Relaxed structures: Fm-3m Au(100) on Fm-3m Li3Sb(100)

5 cells of Au(100) on 2 of Li3Sb(100), with [031] along [001]; the film is strained by +0.4% and +0.4% in the plane and −0.7% along its normal. The learned potential PET-MAD placed the film on the substrate, for up to three pairs of terminations. DFT then relaxed up to 6 Å on each side of the interface, with the rest of the substrate held and the rest of the film rigid, and the same atoms of each slab alone.

The interface (Au30Li42Sb14), relaxed in r2SCAN+rVV10:
86
Lattice="4.6144 4.6144 0 -4.6144 4.6144 0 0 0 48" pbc="T T F"
Li 0.005 2.277 6.991
Li 0.005 6.891 6.991
Sb -2.305 2.324 8.372
Sb 2.309 2.324 8.372
Li 0.004 4.6 8.68
Li 0.004 9.214 8.68
Li -2.304 4.622 10.027
Li 2.311 4.622 10.027
Li 0.002 2.304 10.066
Li 0.002 6.919 10.066
Li -2.305 2.307 11.648
Li -2.305 6.921 11.648
Sb -0.002 4.614 11.671
Sb 4.612 4.614 11.671
Li 0 2.307 13.256
Li -2.307 4.614 13.256
Li 2.307 4.614 13.256
Li 0 6.921 13.256
Li 0 0 14.888
Sb -2.307 2.307 14.888
Sb 2.307 2.307 14.888
Li 0 4.614 14.888
Li 0 2.307 16.519
Li -2.307 4.614 16.519
Li 2.307 4.614 16.519
Li 0 6.921 16.519
Sb 0 0 18.151
Li -2.307 2.307 18.151
Li 2.307 2.307 18.151
Sb 0 4.614 18.151
Li 0 2.307 19.782
Li -2.307 4.614 19.782
Li 2.307 4.614 19.782
Li 0 6.921 19.782
Li 0 0 21.413
Sb -2.307 2.307 21.413
Sb 2.307 2.307 21.413
Li 0 4.614 21.413
Li 0 2.307 23.045
Li -2.307 4.614 23.045
Li 2.307 4.614 23.045
Li 0 6.921 23.045
Li 2.306 2.308 24.448
Sb 0 0.001 24.661
Li -2.305 2.306 24.662
Sb 0 4.614 24.662
Li 0.06 2.25 26.364
Li 2.249 4.556 26.365
Li -2.25 4.675 26.361
Li -0.059 6.98 26.362
Sb -2.307 2.31 27.641
Sb 2.308 2.311 28.66
Li -0.339 3.233 29.13
Li -3.225 4.278 29.131
Li 3.23 4.959 29.131
Li 0.341 6.005 29.131
Au -2.306 2.312 30.731
Au 0.461 1.368 30.858
Au 1.364 4.159 30.858
Au -1.361 5.079 30.859
Au -0.458 7.871 30.858
Au 2.309 2.312 32.924
Au -0.489 3.232 32.875
Au -3.225 4.129 32.875
Au 3.229 5.111 32.874
Au 0.493 6.007 32.875
Au 0.46 1.392 34.919
Au -2.306 2.313 34.942
Au 1.388 4.161 34.919
Au -1.384 5.078 34.919
Au -0.457 7.848 34.919
Au 2.308 2.312 36.958
Au -0.461 3.235 36.958
Au -3.229 4.157 36.958
Au 3.231 5.08 36.958
Au 0.462 6.003 36.958
Au 0.457 1.379 39.01
Au 1.379 4.148 39.01
Au -1.389 5.071 39.01
Au 2.302 6.917 39.01
Au -0.466 7.84 39.01
Au -0.464 3.225 41.032
Au -3.233 4.148 41.032
Au 3.227 5.071 41.032
Au 0.458 5.994 41.032
Au -2.31 6.917 41.032

The strained slab of Fm-3m Au(100) alone (Au30), relaxed in r2SCAN+rVV10:
30
Lattice="4.6144 4.6144 0 -4.6144 4.6144 0 0 0 24" pbc="T T F"
Au 0.468 1.394 6.959
Au -2.301 2.315 6.959
Au 1.392 4.16 6.959
Au -1.377 5.085 6.959
Au -0.454 7.853 6.959
Au 2.312 2.316 8.958
Au -0.458 3.239 8.956
Au -3.226 4.162 8.956
Au 3.235 5.085 8.957
Au 0.466 6.007 8.957
Au 0.462 1.395 10.991
Au -2.306 2.318 10.99
Au 1.386 4.164 10.991
Au -1.383 5.086 10.99
Au -0.46 7.855 10.991
Au 2.305 2.318 13.021
Au -0.463 3.24 13.021
Au -3.232 4.163 13.021
Au 3.228 5.086 13.021
Au 0.46 6.009 13.021
Au 0.454 1.385 15.073
Au 1.377 4.154 15.073
Au -1.391 5.077 15.073
Au 2.3 6.923 15.073
Au -0.469 7.846 15.073
Au 2.302 2.308 17.095
Au -0.467 3.231 17.095
Au -3.236 4.154 17.095
Au 3.225 5.077 17.095
Au 0.456 6 17.095
